Relaxed structures: InAs/In0.0625Al0.5625Ga0.375As0.25Sb0.75 on InP(001)

Each layer is strained to the substrate's lattice, and an alloy is one quasirandom cell.

Bulk In0.0625Al0.5625Ga0.375As0.25Sb0.75, strained in its (001) plane (9 Al, 4 As, 6 Ga, 1 In and 12 Sb atoms), relaxed in r2SCAN+rVV10:
32
Lattice="8.3226 0 0 0 8.3226 0 0 0 12.3969" pbc="T T T"
Ga 4.256 4.238 0.767
Al 4.274 8.226 0.776
Ga 8.212 4.176 0.863
Al 8.194 8.309 0.894
Sb 2.103 4.206 2.297
As 6.204 4.192 2.309
Sb 2.099 8.286 2.28
As 6.206 8.298 2.32
Ga 6.226 2.086 3.673
Al 2.065 2.075 3.81
Al 6.167 6.25 3.752
Al 2.174 6.26 3.935
Sb 4.191 2 5.295
As 4.216 6.329 5.276
Sb 8.27 2.084 5.37
Sb 8.287 6.241 5.363
In 4.173 4.252 6.867
Al 4.185 8.213 6.855
Al 8.31 4.182 6.982
Al 8.311 8.303 6.984
Sb 2.129 8.285 8.534
Sb 6.204 8.279 8.54
Sb 2.039 4.199 8.621
Sb 6.282 4.197 8.613
Ga 2.091 2.065 10.12
Ga 6.234 2.065 10.07
Ga 6.166 6.253 10.192
Al 2.195 6.261 10.251
Sb 4.196 2.077 11.668
Sb 8.288 2.067 11.683
As 4.214 6.242 11.697
Sb 8.293 6.255 11.694

A superlattice of the two layers (14 Al, 31 As, 9 Ga, 25 In and 17 Sb atoms), relaxed in r2SCAN:
96
Lattice="8.3226 0 0 0 8.3226 0 0 0 37.5181" pbc="T T T"
In 4.193 4.239 0.706
In 4.194 8.237 0.698
In 8.292 0.004 0.767
In 8.293 4.152 0.778
As 2.101 4.175 2.294
As 2.1 8.308 2.285
As 6.222 8.306 2.349
As 6.221 4.177 2.355
In 2.105 2.078 3.874
In 6.217 2.079 3.913
In 2.077 6.244 3.904
In 6.243 6.243 3.947
As 0.01 2.08 5.46
As 4.151 2.08 5.506
As 0.01 6.243 5.507
As 4.149 6.243 5.506
In 0.002 0.013 7.074
In 4.158 0 7.09
In 0.002 4.149 7.074
In 4.158 4.163 7.09
As 2.075 0.004 8.665
As 6.246 0.004 8.668
As 2.075 4.16 8.667
As 6.245 4.16 8.668
In 2.079 2.081 10.249
In 2.077 6.245 10.246
In 6.242 2.082 10.261
In 6.244 6.244 10.258
As 0.008 2.081 11.839
As 4.151 2.08 11.837
As 0.007 6.246 11.841
As 4.151 6.247 11.838
In 0.016 0.003 13.43
In 4.142 0.005 13.431
In 0.018 4.163 13.422
In 4.139 4.162 13.42
As 6.241 0.01 14.983
As 2.079 4.16 15.042
As 6.239 4.158 14.966
As 2.077 0.008 15.052
In 6.236 6.236 16.534
In 6.249 2.095 16.558
In 2.08 6.24 16.636
In 2.073 2.091 16.653
As 4.209 2.088 18.194
As 8.274 2.097 18.223
As 4.209 6.242 18.192
As 8.268 6.238 18.177
Al 4.27 0.008 19.537
Al 8.202 8.307 19.53
Ga 4.254 4.162 19.559
Ga 8.22 4.191 19.581
Sb 2.069 8.302 20.998
As 6.242 8.313 21.023
Sb 2.088 4.191 21.053
As 6.227 4.183 21.055
Ga 6.259 2.076 22.412
Al 6.174 6.266 22.469
Al 2.036 2.062 22.565
Al 2.176 6.275 22.654
Sb 4.194 1.996 24.012
As 4.219 6.335 24
Sb 8.267 2.082 24.148
Sb 8.29 6.244 24.096
In 4.175 4.25 25.598
Al 4.189 8.217 25.59
Al 8.309 4.193 25.734
Al 8.309 8.292 25.738
Sb 2.132 8.282 27.279
Sb 6.201 8.276 27.29
Sb 2.042 4.199 27.369
Sb 6.28 4.199 27.367
Ga 6.238 2.061 28.829
Ga 2.086 2.06 28.873
Al 2.193 6.262 29.002
Ga 6.169 6.255 28.953
Sb 4.193 2.071 30.422
As 4.209 6.242 30.447
Sb 8.29 2.053 30.456
Sb 8.298 6.263 30.464
Ga 4.247 4.238 31.914
Al 4.265 8.22 31.931
Ga 8.217 4.173 32.02
Al 8.2 8.302 32.092
Sb 2.108 4.206 33.458
As 6.195 4.194 33.452
Sb 2.122 8.268 33.481
As 6.18 8.283 33.493
Ga 6.196 2.092 34.819
Al 6.143 6.229 34.935
Al 2.096 2.082 34.983
Al 2.205 6.233 35.139
Sb 4.2 2.082 36.505
Sb 8.261 2.083 36.453
As 4.229 6.232 36.508
Sb 8.282 6.233 36.494
